Relaxed structures: Ni6SiS2

In Ni6SiS2, one Si atom in 4 was replaced by Al or Ga. All runs used one cell of 36 atoms, in which the atoms and the lattice relaxed.

Ni6SiS2 (started in I4mm), relaxed in HSE06:
{"group": "Fmm2", "cell": {"a": 4.917, "b": 4.919, "c": 17.722}, "sites": [["Ni", "4a", 0, 0, 0.0007], ["Ni", "4a", 0, 0, 0.2915], ["Ni", "8b", 0.25, 0.25, 0.098], ["Ni", "8b", 0.25, 0.25, 0.4025], ["S", "4a", 0, 0, 0.1716], ["S", "4a", 0, 0, 0.8213], ["Si", "4a", 0, 0, 0.4969]]}

Al substituting for Si in Ni6SiS2 (I4mm), 1 in 4, relaxed in r2SCAN:
36
Lattice="-0.0001 -6.972 0.0001 6.972 0.0001 -0.0001 1.7428 1.7428 8.8812" pbc="T T T"
Ni 0.025 -6.947 0.007
Ni 3.461 -6.947 0.005
Ni 0.025 -3.511 0.005
Ni 3.461 -3.511 0.002
Ni 3.477 -5.229 1.745
Ni 6.981 -5.229 1.749
Ni 1.743 -3.494 1.745
Ni 5.229 -3.51 1.747
Ni 3.461 -1.743 1.747
Ni 1.742 0.009 1.749
Ni 6.996 -1.742 1.751
Ni 5.23 0.024 1.751
S 3.487 -3.485 3.067
S 6.971 -3.484 3.067
S 3.487 -0.001 3.067
S 6.971 -0.001 3.075
Ni 3.479 -3.493 5.182
Ni 6.977 -3.492 5.179
Ni 3.479 0.005 5.179
Ni 6.977 0.005 5.197
S 1.742 -5.23 5.669
S 5.23 -5.23 5.672
S 1.742 -1.742 5.672
S 5.23 -1.742 5.67
Ni 3.485 -5.221 7.139
Ni 6.972 -5.207 7.133
Ni 1.751 -3.486 7.139
Ni 5.221 -3.486 7.135
Ni 3.486 -1.751 7.135
Ni 6.972 -1.764 7.129
Ni 1.764 0 7.133
Ni 5.207 0 7.129
Si 3.486 -3.486 8.855
Si 6.972 -3.486 8.852
Si 3.486 0 8.852
Al 6.972 0 8.866

Al substituting for Si in Ni6SiS2 (I4mm), 1 in 4, relaxed in PBEsol:
36
Lattice="-0.0001 -6.9416 0.0002 6.9416 0.0001 -0.0002 1.7352 1.7352 8.833" pbc="T T T"
Ni 0.027 -6.915 0.006
Ni 3.444 -6.915 0.005
Ni 0.026 -3.497 0.005
Ni 3.445 -3.497 0.003
Ni 3.463 -5.206 1.756
Ni 6.95 -5.207 1.759
Ni 1.735 -3.479 1.756
Ni 5.206 -3.494 1.754
Ni 3.448 -1.735 1.754
Ni 6.965 -1.734 1.757
Ni 1.735 0.008 1.759
Ni 5.207 0.023 1.757
S 3.473 -3.469 3.065
S 6.94 -3.469 3.065
S 3.473 -0.002 3.065
S 6.94 -0.002 3.072
Ni 3.469 -3.473 5.159
Ni 6.942 -3.473 5.157
Ni 3.469 0 5.157
Ni 6.942 0.001 5.175
S 1.734 -5.208 5.622
S 5.208 -5.208 5.625
S 1.734 -1.733 5.625
S 5.208 -1.734 5.624
Ni 3.47 -5.199 7.076
Ni 6.942 -5.186 7.074
Ni 1.742 -3.471 7.076
Ni 5.199 -3.471 7.076
Ni 6.942 -1.756 7.073
Ni 3.47 -1.743 7.076
Ni 1.755 0 7.074
Ni 5.186 0 7.073
Si 3.47 -3.471 8.807
Si 6.942 -3.471 8.804
Si 3.47 0 8.804
Al 6.942 0 8.818

Al substituting for Si in Ni6SiS2 (I4mm), 1 in 4, relaxed in HSE06:
36
Lattice="0.0002 -6.9523 0.0002 6.9523 -0.0002 -0.0002 1.7378 1.7378 8.9052" pbc="T T T"
Ni 0.026 -6.926 0.019
Ni 3.45 -6.925 0.015
Ni 0.028 -3.502 0.015
Ni 3.448 -3.504 0.009
Ni 3.465 -5.214 1.758
Ni 6.964 -5.215 1.763
Ni 1.739 -3.488 1.758
Ni 5.214 -3.503 1.756
Ni 3.45 -1.739 1.756
Ni 6.979 -1.738 1.76
Ni 1.738 0.011 1.763
Ni 5.214 0.026 1.76
S 3.478 -3.475 3.059
S 6.951 -3.474 3.059
S 3.478 -0.002 3.059
S 6.95 -0.002 3.067
Ni 3.452 -3.5 5.179
Ni 6.977 -3.496 5.177
Ni 3.457 0.025 5.177
Ni 6.971 0.018 5.199
S 1.736 -5.216 5.718
S 5.216 -5.218 5.722
S 1.735 -1.736 5.722
S 5.217 -1.735 5.721
Ni 5.206 -3.477 7.147
Ni 6.952 -1.757 7.15
Ni 3.476 -1.746 7.147
Ni 5.195 0 7.15
Ni 3.476 -5.207 7.163
Ni 6.952 -5.196 7.161
Ni 1.745 -3.477 7.163
Ni 1.757 0 7.161
Si 3.476 -3.476 8.842
Si 6.952 -3.476 8.838
Si 3.476 -0.001 8.838
Al 6.951 -0.001 8.881

Ga substituting for Si in Ni6SiS2 (I4mm), 1 in 4, relaxed in r2SCAN:
36
Lattice="-0.0001 -6.9767 0.0001 6.9767 0.0001 -0.0001 1.7441 1.7441 8.8818" pbc="T T T"
Ni 0.026 -6.95 0.009
Ni 3.462 -6.949 0.005
Ni 0.028 -3.515 0.005
Ni 3.461 -3.516 0
Ni 3.479 -5.232 1.745
Ni 6.986 -5.233 1.748
Ni 1.744 -3.497 1.745
Ni 1.744 0.009 1.748
Ni 5.232 -3.518 1.753
Ni 3.458 -1.744 1.753
Ni 7.006 -1.743 1.757
Ni 5.233 0.03 1.757
S 3.489 -3.488 3.068
S 6.976 -3.488 3.068
S 3.489 0 3.068
S 6.976 0 3.074
Ni 3.468 -3.509 5.183
Ni 6.996 -3.505 5.179
Ni 3.471 0.02 5.179
Ni 6.993 0.016 5.196
S 1.743 -5.233 5.67
S 5.233 -5.234 5.672
S 1.743 -1.744 5.672
S 5.234 -1.743 5.672
Ni 3.488 -5.224 7.145
Ni 6.977 -5.207 7.13
Ni 1.752 -3.489 7.145
Ni 5.224 -3.489 7.131
Ni 3.488 -1.753 7.131
Ni 6.977 -1.77 7.119
Ni 1.77 0 7.13
Ni 5.207 0 7.119
Si 3.488 -3.488 8.856
Si 6.976 -3.488 8.852
Si 3.489 0 8.852
Ga 6.976 -0.001 8.867

Ga substituting for Si in Ni6SiS2 (I4mm), 1 in 4, relaxed in PBEsol:
36
Lattice="-0.0001 -6.9454 0.0002 6.9454 0.0001 -0.0002 1.7361 1.7361 8.8337" pbc="T T T"
Ni 0.028 -6.917 0.007
Ni 3.445 -6.917 0.005
Ni 0.028 -3.501 0.005
Ni 3.444 -3.501 0.002
Ni 3.465 -5.209 1.755
Ni 6.953 -5.209 1.758
Ni 1.736 -3.48 1.755
Ni 5.209 -3.499 1.76
Ni 3.446 -1.736 1.76
Ni 6.972 -1.735 1.763
Ni 1.736 0.008 1.758
Ni 5.21 0.027 1.763
S 3.474 -3.472 3.066
S 6.944 -3.471 3.066
S 3.474 -0.001 3.066
S 6.945 -0.001 3.072
Ni 3.464 -3.482 5.161
Ni 6.952 -3.481 5.158
Ni 3.464 0.007 5.158
Ni 6.952 0.006 5.173
S 1.735 -5.21 5.624
S 5.21 -5.21 5.625
S 1.735 -1.735 5.625
S 5.21 -1.735 5.624
Ni 3.472 -5.202 7.08
Ni 6.945 -5.186 7.071
Ni 1.743 -3.473 7.08
Ni 5.201 -3.473 7.074
Ni 6.945 -1.76 7.065
Ni 3.472 -1.744 7.074
Ni 1.759 0 7.071
Ni 5.186 0 7.065
Si 3.472 -3.473 8.809
Si 6.945 -3.473 8.804
Si 3.473 0 8.804
Ga 6.945 0 8.819

Ga substituting for Si in Ni6SiS2 (I4mm), 1 in 4, relaxed in HSE06 (doubtful: the cells may differ in a second way, such as a distortion that only some of them made, so their differences needn't come from the stated change):
36
Lattice="0 -6.9775 -0.0015 6.9775 0 0.0015 1.7462 1.7462 8.9075" pbc="T T T"
Ni 3.478 -6.938 0.014
Ni 0.04 -3.499 0.014
Ni 0.009 0.009 0.041
Ni 3.48 -5.231 1.735
Ni 1.747 -3.497 1.735
Ni 6.99 -5.231 1.756
Ni 5.234 -3.521 1.766
Ni 3.456 -1.743 1.766
Ni 7.008 -1.744 1.782
Ni 1.746 0.012 1.756
Ni 5.233 0.03 1.782
S 3.486 -3.492 3.049
S 6.985 -3.491 3.056
S 3.486 0.007 3.056
S 6.981 0.004 3.067
Ni 3.238 -3.74 5.157
Ni 7.296 -3.565 5.157
Ni 7.08 0.102 5.202
Ni 3.413 0.318 5.157
S 1.704 -5.274 5.729
S 5.171 -5.243 5.749
S 1.735 -1.806 5.749
S 5.293 -1.684 5.725
Ni 5.22 -3.48 7.077
Ni 3.498 -1.757 7.077
Ni 6.977 -1.774 7.135
Ni 5.204 -0.001 7.135
Ni 3.485 -5.223 7.241
Ni 6.963 -5.203 7.165
Ni 1.755 -3.493 7.241
Ni 1.775 -0.015 7.165
Si 3.493 -3.485 8.855
Si 6.972 -3.489 8.853
Ni 5.196 -1.782 8.894
Si 3.489 -0.006 8.853
Ga 6.973 -0.005 8.889
